Relaxed structures from a DFT study of BF3 adsorbed on Mo(321)

They can include metastable forms and reference structures, such as a clean host or a free molecule. Learned potentials proposed many of the starting structures, and made any amorphous part.

A slab (BF3Mo66), relaxed in rev-vdW-DF2 with the first 30 atoms held:
70
Lattice="9.9571 0 0 -1.9914 11.1768 0 0 0 25" pbc="T T F"
Mo 0 0 6
Mo 7.966 1.863 6
Mo 5.974 3.726 6
Mo 3.983 5.588 6
Mo 1.991 7.451 6
Mo 0 9.314 6
Mo 2.987 0.532 6.841
Mo 0.996 2.395 6.841
Mo 8.961 4.258 6.841
Mo 6.97 6.121 6.841
Mo 4.978 7.983 6.841
Mo 2.987 9.846 6.841
Mo 5.974 1.065 7.683
Mo 3.983 2.927 7.683
Mo 1.991 4.79 7.683
Mo 0 6.653 7.683
Mo 7.966 8.516 7.683
Mo 5.974 10.379 7.683
Mo 8.961 1.597 8.525
Mo 6.97 3.46 8.525
Mo 4.978 5.322 8.525
Mo 2.987 7.185 8.525
Mo 0.996 9.048 8.525
Mo -0.996 10.911 8.525
Mo 3.983 0.266 9.366
Mo 1.991 2.129 9.366
Mo 0 3.992 9.366
Mo 7.966 5.854 9.366
Mo 5.974 7.717 9.366
Mo 3.983 9.58 9.366
Mo 6.995 0.792 10.216
Mo 5.003 2.654 10.215
Mo 3.012 4.517 10.222
Mo 1.016 6.375 10.219
Mo -0.973 8.237 10.217
Mo 6.993 10.104 10.21
Mo 0.046 1.308 11.062
Mo 8.008 3.175 11.075
Mo 6.021 5.025 11.079
Mo 4.026 6.889 11.074
Mo 2.031 8.748 11.074
Mo 0.04 10.613 11.069
Mo 3.029 1.837 11.9
Mo 1.041 3.711 11.911
Mo -0.963 5.572 11.922
Mo 6.996 7.432 11.89
Mo 5.015 9.3 11.902
Mo 3.022 11.15 11.899
Mo 7.995 0.516 12.766
Mo 6.011 2.381 12.76
Mo 4.023 4.238 12.767
Mo 2.017 6.089 12.793
Mo 0.017 7.948 12.771
Mo 7.989 9.838 12.759
Mo 0.976 1.069 13.48
Mo 8.968 2.931 13.461
Mo 6.958 4.802 13.542
Mo 4.955 6.689 13.465
Mo 2.946 8.54 13.483
Mo 0.957 10.39 13.481
Mo 3.976 1.566 14.216
Mo 2.006 3.418 14.226
Mo 7.938 7.195 14.225
Mo 5.944 9.063 14.214
Mo 3.952 10.883 14.217
Mo 0.021 5.237 14.288
B 7.985 5.466 15.921
F 6.996 4.515 16.132
F -0.706 5.051 16.457
F 7.644 6.732 16.493

A slab (BF3Mo66), relaxed in rev-vdW-DF2 with the first 30 atoms held:
70
Lattice="9.9571 0 0 -1.9914 11.1768 0 0 0 25" pbc="T T F"
Mo 0 0 6
Mo 7.966 1.863 6
Mo 5.974 3.726 6
Mo 3.983 5.588 6
Mo 1.991 7.451 6
Mo 0 9.314 6
Mo 2.987 0.532 6.841
Mo 0.996 2.395 6.841
Mo 8.961 4.258 6.841
Mo 6.97 6.121 6.841
Mo 4.978 7.983 6.841
Mo 2.987 9.846 6.841
Mo 5.974 1.065 7.683
Mo 3.983 2.927 7.683
Mo 1.991 4.79 7.683
Mo 0 6.653 7.683
Mo 7.966 8.516 7.683
Mo 5.974 10.379 7.683
Mo 8.961 1.597 8.525
Mo 6.97 3.46 8.525
Mo 4.978 5.322 8.525
Mo 2.987 7.185 8.525
Mo 0.996 9.048 8.525
Mo -0.996 10.911 8.525
Mo 3.983 0.266 9.366
Mo 1.991 2.129 9.366
Mo 0 3.992 9.366
Mo 7.966 5.854 9.366
Mo 5.974 7.717 9.366
Mo 3.983 9.58 9.366
Mo 6.995 0.79 10.215
Mo 5.001 2.655 10.215
Mo 3.012 4.51 10.214
Mo 1.009 6.382 10.215
Mo -0.975 8.237 10.202
Mo 6.997 10.111 10.215
Mo 0.042 1.308 11.069
Mo 8.015 3.172 11.078
Mo 6.023 5.032 11.071
Mo 4.026 6.887 11.053
Mo 2.027 8.758 11.079
Mo 0.048 10.605 11.085
Mo 3.024 1.823 11.908
Mo 1.032 3.701 11.909
Mo -0.952 5.574 11.923
Mo 6.998 7.434 11.871
Mo 5.008 9.296 11.901
Mo 3.022 11.162 11.913
Mo 7.972 9.84 12.743
Mo 7.984 0.529 12.773
Mo 6.012 2.39 12.763
Mo 4.016 4.237 12.771
Mo 2.031 6.09 12.75
Mo 0.01 7.974 12.805
Mo 2.995 8.524 13.448
Mo 0.964 1.081 13.476
Mo 8.959 2.967 13.497
Mo 6.965 4.835 13.492
Mo 4.965 6.658 13.467
Mo 0.961 10.388 13.567
Mo 3.979 1.568 14.215
Mo 1.983 3.438 14.231
Mo 7.935 7.206 14.226
Mo 5.935 9.05 14.202
Mo 3.988 10.908 14.226
Mo 0.102 5.31 14.267
B 0.023 8.026 15.388
F 0.719 9.21 15.721
F 0.7 6.878 15.938
F -1.251 8.074 16.12

A slab (BF3Mo66), relaxed in rev-vdW-DF2 with the first 30 atoms held:
70
Lattice="9.9571 0 0 -1.9914 11.1768 0 0 0 25" pbc="T T F"
Mo 0 0 6
Mo 7.966 1.863 6
Mo 5.974 3.726 6
Mo 3.983 5.588 6
Mo 1.991 7.451 6
Mo 0 9.314 6
Mo 2.987 0.532 6.841
Mo 0.996 2.395 6.841
Mo 8.961 4.258 6.841
Mo 6.97 6.121 6.841
Mo 4.978 7.983 6.841
Mo 2.987 9.846 6.841
Mo 5.974 1.065 7.683
Mo 3.983 2.927 7.683
Mo 1.991 4.79 7.683
Mo 0 6.653 7.683
Mo 7.966 8.516 7.683
Mo 5.974 10.379 7.683
Mo 8.961 1.597 8.525
Mo 6.97 3.46 8.525
Mo 4.978 5.322 8.525
Mo 2.987 7.185 8.525
Mo 0.996 9.048 8.525
Mo -0.996 10.911 8.525
Mo 3.983 0.266 9.366
Mo 1.991 2.129 9.366
Mo 0 3.992 9.366
Mo 7.966 5.854 9.366
Mo 5.974 7.717 9.366
Mo 3.983 9.58 9.366
Mo 6.993 0.792 10.215
Mo 5.003 2.647 10.214
Mo 3.001 4.519 10.215
Mo 1.016 6.375 10.201
Mo -0.968 8.248 10.215
Mo 6.995 10.104 10.216
Mo 0.049 1.31 11.078
Mo 8.015 3.169 11.071
Mo 6.018 5.024 11.054
Mo 4.019 6.895 11.079
Mo 2.039 8.743 11.084
Mo 0.042 10.622 11.069
Mo 3.023 1.839 11.909
Mo 1.04 3.711 11.923
Mo -0.968 5.571 11.871
Mo 6.999 7.434 11.901
Mo 5.013 9.299 11.913
Mo 3.025 11.137 11.908
Mo 0.007 7.977 12.744
Mo 8.004 0.527 12.763
Mo 6.008 2.374 12.771
Mo 4.023 4.227 12.751
Mo 2.002 6.112 12.804
Mo 7.984 9.843 12.773
Mo 4.987 6.661 13.448
Mo 0.994 1.104 13.497
Mo 8.957 2.972 13.491
Mo 6.957 4.796 13.467
Mo 0.965 10.394 13.476
Mo 2.954 8.526 13.567
Mo 3.975 1.576 14.231
Mo -0.028 5.344 14.226
Mo 7.927 7.187 14.202
Mo 5.98 9.045 14.226
Mo 3.979 10.882 14.215
Mo 2.095 3.448 14.268
B 2.017 6.16 15.388
F 2.719 7.342 15.716
F 2.692 5.011 15.939
F 0.746 6.214 16.121

A slab (BF3Mo66), relaxed in rev-vdW-DF2 with the first 30 atoms held:
70
Lattice="9.9571 0 0 -1.9914 11.1768 0 0 0 25" pbc="T T F"
Mo 0 0 6
Mo 7.966 1.863 6
Mo 5.974 3.726 6
Mo 3.983 5.588 6
Mo 1.991 7.451 6
Mo 0 9.314 6
Mo 2.987 0.532 6.841
Mo 0.996 2.395 6.841
Mo 8.961 4.258 6.841
Mo 6.97 6.121 6.841
Mo 4.978 7.983 6.841
Mo 2.987 9.846 6.841
Mo 5.974 1.065 7.683
Mo 3.983 2.927 7.683
Mo 1.991 4.79 7.683
Mo 0 6.653 7.683
Mo 7.966 8.516 7.683
Mo 5.974 10.379 7.683
Mo 8.961 1.597 8.525
Mo 6.97 3.46 8.525
Mo 4.978 5.322 8.525
Mo 2.987 7.185 8.525
Mo 0.996 9.048 8.525
Mo -0.996 10.911 8.525
Mo 3.983 0.266 9.366
Mo 1.991 2.129 9.366
Mo 0 3.992 9.366
Mo 7.966 5.854 9.366
Mo 5.974 7.717 9.366
Mo 3.983 9.58 9.366
Mo 6.994 0.792 10.215
Mo 5.004 2.654 10.222
Mo 3.007 4.512 10.219
Mo 1.018 6.374 10.217
Mo -0.973 8.242 10.21
Mo 6.995 10.106 10.216
Mo 0.042 1.312 11.075
Mo 8.012 3.163 11.078
Mo 6.017 5.026 11.074
Mo 4.022 6.885 11.074
Mo 2.031 8.75 11.069
Mo 0.046 10.621 11.062
Mo 3.032 1.847 11.911
Mo 1.028 3.709 11.921
Mo -0.97 5.569 11.89
Mo 7.006 7.437 11.902
Mo 5.013 9.287 11.899
Mo 3.029 11.151 11.9
Mo 8.002 0.518 12.76
Mo 6.013 2.375 12.768
Mo 4.008 4.227 12.793
Mo 2.008 6.085 12.771
Mo 0.023 7.975 12.759
Mo 7.995 9.83 12.766
Mo 1.002 1.068 13.461
Mo 8.949 2.939 13.542
Mo 6.946 4.826 13.465
Mo 4.938 6.677 13.483
Mo 2.948 8.527 13.481
Mo 0.976 10.384 13.48
Mo 3.998 1.555 14.226
Mo -0.028 5.331 14.225
Mo 7.936 7.2 14.214
Mo 5.944 9.021 14.217
Mo 3.976 10.88 14.217
Mo 2.011 3.374 14.288
B 0.018 3.6 15.922
F 8.984 2.651 16.129
F 1.282 3.181 16.459
F -0.323 4.866 16.494
